Relaxed crystal structures

Mn2NiAl (F-43m), relaxed in r2SCAN:
{"group": "F-43m", "cell": {"a": 5.904}, "sites": [["Al", "4a", 0, 0, 0], ["Mn", "4b", 0.5, 0.5, 0.5], ["Mn", "4c", 0.25, 0.25, 0.25], ["Ni", "4d", 0.75, 0.75, 0.75]]}

Mn7Ni5Al4 (P-43m), relaxed in r2SCAN:
{"group": "P-43m", "cell": {"a": 5.876}, "sites": [["Ni", "1a", 0, 0, 0], ["Mn", "3c", 0, 0.5, 0.5], ["Ni", "1b", 0.5, 0.5, 0.5], ["Ni", "3d", 0.5, 0, 0], ["Al", "4e", 0.2404, 0.2404, 0.2404], ["Mn", "4e", 0.751, 0.751, 0.751]]}

Mn8CoNi3Al4 (P-43m), relaxed in r2SCAN:
{"group": "P-43m", "cell": {"a": 5.891}, "sites": [["Mn", "1a", 0, 0, 0], ["Mn", "3c", 0, 0.5, 0.5], ["Co", "1b", 0.5, 0.5, 0.5], ["Ni", "3d", 0.5, 0, 0], ["Al", "4e", 0.2498, 0.2498, 0.2498], ["Mn", "4e", 0.749, 0.749, 0.749]]}

Mn4Ni5Al3 (P3m1), relaxed in r2SCAN:
{"group": "P3m1", "cell": {"a": 4.11, "c": 10.1}, "sites": [["Al", "1a", 0, 0, 0.994], ["Mn", "1b", "1/3", "2/3", 0.0911], ["Mn", "1c", "2/3", "1/3", 0.1763], ["Ni", "1a", 0, 0, 0.2557], ["Al", "1b", "1/3", "2/3", 0.3465], ["Ni", "1c", "2/3", "1/3", 0.4235], ["Mn", "1a", 0, 0, 0.5055], ["Ni", "1b", "1/3", "2/3", 0.5892], ["Al", "1c", "2/3", "1/3", 0.6732], ["Ni", "1a", 0, 0, 0.7512], ["Mn", "1b", "1/3", "2/3", 0.8349], ["Ni", "1c", "2/3", "1/3", 0.9229]]}

Mn3Ni3Al2 (R3m), relaxed in r2SCAN:
{"group": "R3m", "cell": {"a": 4.126, "c": 40.473}, "sites": [["Al", "3a", 0, 0, 0.997], ["Ni", "3a", 0, 0, 0.062], ["Mn", "3a", 0, 0, 0.1258], ["Ni", "3a", 0, 0, 0.1874], ["Al", "3a", 0, 0, 0.2496], ["Ni", "3a", 0, 0, 0.3118], ["Mn", "3a", 0, 0, 0.3744], ["Mn", "3a", 0, 0, 0.4382], ["Al", "3a", 0, 0, 0.5017], ["Ni", "3a", 0, 0, 0.5623], ["Mn", "3a", 0, 0, 0.6234], ["Mn", "3a", 0, 0, 0.6866], ["Al", "3a", 0, 0, 0.7494], ["Ni", "3a", 0, 0, 0.8126], ["Mn", "3a", 0, 0, 0.8748], ["Ni", "3a", 0, 0, 0.9363]]}

Mn6Ni5CuAl4 (R3m), relaxed in r2SCAN:
{"group": "R3m", "cell": {"a": 4.137, "c": 40.587}, "sites": [["Al", "3a", 0, 0, 0.9965], ["Cu", "3a", 0, 0, 0.0621], ["Mn", "3a", 0, 0, 0.1264], ["Ni", "3a", 0, 0, 0.1877], ["Al", "3a", 0, 0, 0.25], ["Ni", "3a", 0, 0, 0.3122], ["Mn", "3a", 0, 0, 0.3746], ["Mn", "3a", 0, 0, 0.4394], ["Al", "3a", 0, 0, 0.5024], ["Ni", "3a", 0, 0, 0.5627], ["Mn", "3a", 0, 0, 0.6237], ["Mn", "3a", 0, 0, 0.687], ["Al", "3a", 0, 0, 0.7508], ["Ni", "3a", 0, 0, 0.8133], ["Mn", "3a", 0, 0, 0.8753], ["Ni", "3a", 0, 0, 0.9365]]}

Mn7Ni8Al5 (R3m), relaxed in r2SCAN:
{"group": "R3m", "cell": {"a": 4.114, "c": 50.435}, "sites": [["Al", "3a", 0, 0, 0.9978], ["Ni", "3a", 0, 0, 0.0503], ["Mn", "3a", 0, 0, 0.1014], ["Ni", "3a", 0, 0, 0.1507], ["Al", "3a", 0, 0, 0.2002], ["Ni", "3a", 0, 0, 0.2496], ["Mn", "3a", 0, 0, 0.2988], ["Mn", "3a", 0, 0, 0.3494], ["Al", "3a", 0, 0, 0.3999], ["Ni", "3a", 0, 0, 0.4507], ["Mn", "3a", 0, 0, 0.5007], ["Ni", "3a", 0, 0, 0.5503], ["Al", "3a", 0, 0, 0.6], ["Ni", "3a", 0, 0, 0.6497], ["Mn", "3a", 0, 0, 0.7], ["Mn", "3a", 0, 0, 0.7512], ["Al", "3a", 0, 0, 0.8023], ["Ni", "3a", 0, 0, 0.8509], ["Mn", "3a", 0, 0, 0.9], ["Ni", "3a", 0, 0, 0.949]]}

Mn7Ni8Al5 (I4/mmm), relaxed in r2SCAN:
{"group": "I4/mmm", "cell": {"a": 3.941, "c": 31.876}, "sites": [["Mn", "2a", 0, 0, 0], ["Al", "2b", 0, 0, 0.5], ["Ni", "8g", 0, 0.5, 0.0484], ["Al", "4e", 0, 0, 0.0966], ["Mn", "4e", 0, 0, 0.4035], ["Ni", "8g", 0, 0.5, 0.145], ["Mn", "4e", 0, 0, 0.1945], ["Al", "4e", 0, 0, 0.3078], ["Mn", "4d", 0, 0.5, 0.25]]}

Mn7Ni8Al5 (P4/mmm), relaxed in r2SCAN:
{"group": "P4/mmm", "cell": {"a": 4.09, "c": 14.926}, "sites": [["Mn", "1a", 0, 0, 0], ["Al", "1c", 0.5, 0.5, 0], ["Ni", "4i", 0, 0.5, 0.0964], ["Al", "2g", 0, 0, 0.1899], ["Al", "2h", 0.5, 0.5, 0.1913], ["Ni", "4i", 0, 0.5, 0.2838], ["Mn", "2g", 0, 0, 0.3848], ["Mn", "2h", 0.5, 0.5, 0.3855], ["Mn", "2e", 0, 0.5, 0.5]]}
